Relaxed point defects in Ba2SeTe (R-3m)

Each is one defect in a periodic cell, named by the atoms that it adds and removes. Nearby atoms may have rearranged, and its site needn't be the most stable one. Unless it was free, the lattice is the bulk crystal's, which may come from another functional.

One Se vacancy (Ba24Se11Te12, charge +2), loosely relaxed in r2SCAN+rVV10:
47
Lattice="9.6193 0 0 4.8097 8.3306 0 0 0 23.6447" pbc="T T T"
Ba 9.626 5.557 1.865
Ba 2.565 1.48 1.988
Ba 7.094 1.466 1.974
Ba 4.817 5.419 1.969
Te 9.624 2.734 3.851
Te 7.185 6.963 3.857
Te 12.046 6.953 3.874
Te 4.823 2.787 4.036
Ba 0.003 0.001 6.061
Ba 7.267 4.195 6.113
Ba 11.994 4.19 6.114
Ba 9.626 8.295 6.114
Se 7.215 1.391 7.845
Se 4.814 5.548 7.844
Se 2.402 1.385 7.85
Se 9.624 5.555 7.892
Ba 4.816 2.78 9.749
Ba 9.627 2.768 9.768
Ba 7.211 6.953 9.768
Ba 12.045 6.954 9.767
Te 0.004 -0.001 11.818
Te 4.813 0.001 11.819
Te 2.409 4.165 11.819
Te 7.218 4.164 11.818
Ba 2.39 1.377 13.868
Ba 7.225 1.377 13.868
Ba 4.808 5.562 13.867
Ba 9.619 5.551 13.886
Se 4.811 2.774 15.742
Se 9.622 2.783 15.79
Se 7.219 6.939 15.788
Se 12.034 6.944 15.783
Ba 4.809 0.035 17.52
Ba 2.441 4.14 17.52
Ba 7.168 4.136 17.52
Ba 0.001 0 17.573
Te 9.612 5.543 19.594
Te 2.389 1.374 19.76
Te 7.248 1.368 19.777
Te 4.811 5.598 19.783
Ba 11.868 6.851 21.645
Ba 9.618 2.913 21.663
Ba 7.344 6.863 21.66
Ba 4.809 2.774 21.768
Se 4.811 0 23.64
Se 2.409 4.166 23.638
Se 7.219 4.162 23.639

One Te vacancy (Ba24Se12Te11, charge +2), loosely relaxed in r2SCAN+rVV10:
47
Lattice="9.6193 0 0 4.8097 8.3306 0 0 0 23.6447" pbc="T T T"
Se 2.404 4.163 -0.001
Se 7.214 4.164 -0.001
Se 4.81 8.329 -0.001
Se 9.619 8.329 0
Ba 2.392 1.381 1.82
Ba 7.223 1.384 1.819
Ba 4.81 5.56 1.818
Ba 9.621 5.553 1.83
Te 4.806 2.772 3.915
Te 12.031 6.944 3.948
Te 9.616 2.783 3.955
Te 7.216 6.935 3.953
Ba 4.8 0.019 5.934
Ba 2.422 4.141 5.933
Ba 7.171 4.136 5.934
Ba 14.424 8.326 5.982
Se 9.612 5.544 7.842
Se 2.383 1.37 7.95
Se 7.252 1.366 7.968
Se 4.811 5.597 7.972
Ba 9.621 2.878 9.606
Ba 7.311 6.882 9.605
Ba 11.907 6.872 9.592
Ba 4.811 2.773 9.713
Te 2.407 4.162 11.821
Te 7.218 4.157 11.821
Te 9.62 8.326 11.823
Ba 9.619 5.549 13.93
Ba 7.119 1.44 14.04
Ba 2.523 1.452 14.05
Ba 4.813 5.444 14.035
Se 9.62 2.727 15.672
Se 7.18 6.959 15.677
Se 12.051 6.95 15.692
Se 4.818 2.779 15.801
Ba 0.005 0 17.661
Ba 7.256 4.188 17.709
Ba 12.007 4.184 17.71
Ba 9.627 8.305 17.71
Te 2.398 1.38 19.695
Te 7.212 1.386 19.689
Te 4.813 5.544 19.689
Te 9.622 5.551 19.726
Ba 4.808 2.773 21.812
Ba 9.618 2.766 21.823
Ba 7.207 6.944 21.824
Ba 12.035 6.946 21.823

One Ba vacancy (Ba23Se12Te12, charge -2), relaxed in r2SCAN+rVV10:
47
Lattice="9.6193 0 0 4.8097 8.3306 0 0 0 23.6447" pbc="T T T"
Ba 2.377 1.38 1.936
Ba 7.262 1.38 1.946
Ba 4.818 5.614 1.95
Ba 9.627 5.565 1.907
Te 4.805 2.781 3.905
Te 9.616 2.798 3.913
Te 7.229 6.935 3.913
Te 12.003 6.935 3.907
Ba 4.806 0.018 6.021
Ba 2.414 4.162 6.021
Ba 7.198 4.16 6.02
Se 9.618 5.558 7.873
Se 2.516 1.457 7.967
Se 7.104 1.456 7.966
Se 4.809 5.434 7.968
Ba 9.614 2.711 9.577
Ba 7.155 6.975 9.582
Ba 12.065 6.97 9.592
Ba 4.805 2.778 9.758
Te 9.619 0.004 11.821
Te 7.259 4.194 11.852
Te 11.978 4.195 11.852
Te 9.617 8.281 11.853
Ba 4.802 5.547 13.849
Ba 2.395 1.384 13.855
Ba 7.205 1.386 13.85
Ba 9.612 5.55 13.896
Se 4.81 2.779 15.761
Se 9.619 2.767 15.783
Se 7.203 6.951 15.782
Se 12.036 6.951 15.782
Ba 4.81 0.006 17.604
Ba 9.619 0.003 17.609
Ba 2.409 4.166 17.605
Ba 7.211 4.167 17.605
Te 2.397 1.385 19.688
Te 7.214 1.386 19.688
Te 4.805 5.559 19.689
Te 9.615 5.555 19.688
Ba 4.809 2.78 21.822
Ba 9.618 2.785 21.827
Ba 7.217 6.942 21.828
Ba 12.021 6.944 21.826
Se 4.803 0.019 23.585
Se 9.615 0.001 23.598
Se 2.417 4.154 23.584
Se 7.193 4.154 23.584

One interstitial Te atom (Ba24Se12Te13, charge -2), relaxed in r2SCAN+rVV10:
49
Lattice="9.6193 0 0 4.8097 8.3306 0 0 0 23.6447" pbc="T T T"
Se 4.809 0.075 0.118
Se 2.477 4.128 0.116
Se 7.1 4.103 0.13
Se 9.615 0.007 0.243
Ba 9.609 5.548 1.741
Ba 2.434 1.402 1.908
Ba 7.18 1.387 1.924
Ba 4.794 5.533 1.929
Te 9.619 2.813 3.949
Te 7.246 6.923 3.95
Te 4.81 2.781 4.025
Te 11.982 6.919 3.955
Ba 7.225 4.169 6.028
Ba 12.016 4.164 6.029
Ba 4.808 8.328 5.992
Ba 9.615 8.326 6.029
Se 2.403 1.386 7.803
Se 7.218 1.382 7.805
Se 4.808 5.557 7.806
Se 9.625 5.556 7.808
Ba 4.823 2.785 9.697
Ba 9.634 2.793 9.67
Ba 7.237 6.945 9.67
Ba 12.027 6.944 9.686
Te 0.018 0.006 11.59
Te 7.247 4.177 11.66
Te 12.008 4.165 11.672
Te 9.615 8.311 11.669
Ba 4.834 5.573 13.745
Ba 2.389 1.371 13.799
Ba 7.25 1.389 13.75
Ba 9.643 5.565 13.916
Se 12.29 7.084 15.393
Se 9.608 2.507 15.529
Se 4.824 2.771 15.548
Se 6.976 7.053 15.524
Te 9.758 5.639 17.16
Ba 14.374 8.288 17.484
Ba 7.093 4.088 17.594
Ba 4.73 0.309 17.714
Ba 2.628 3.932 17.68
Te 7.243 1.386 19.783
Te 4.813 5.556 19.777
Te 2.273 1.319 19.852
Te 9.602 5.561 20.486
Ba 4.776 2.747 21.833
Ba 12.095 6.971 21.895
Ba 9.562 2.716 21.958
Ba 7.109 6.923 21.95
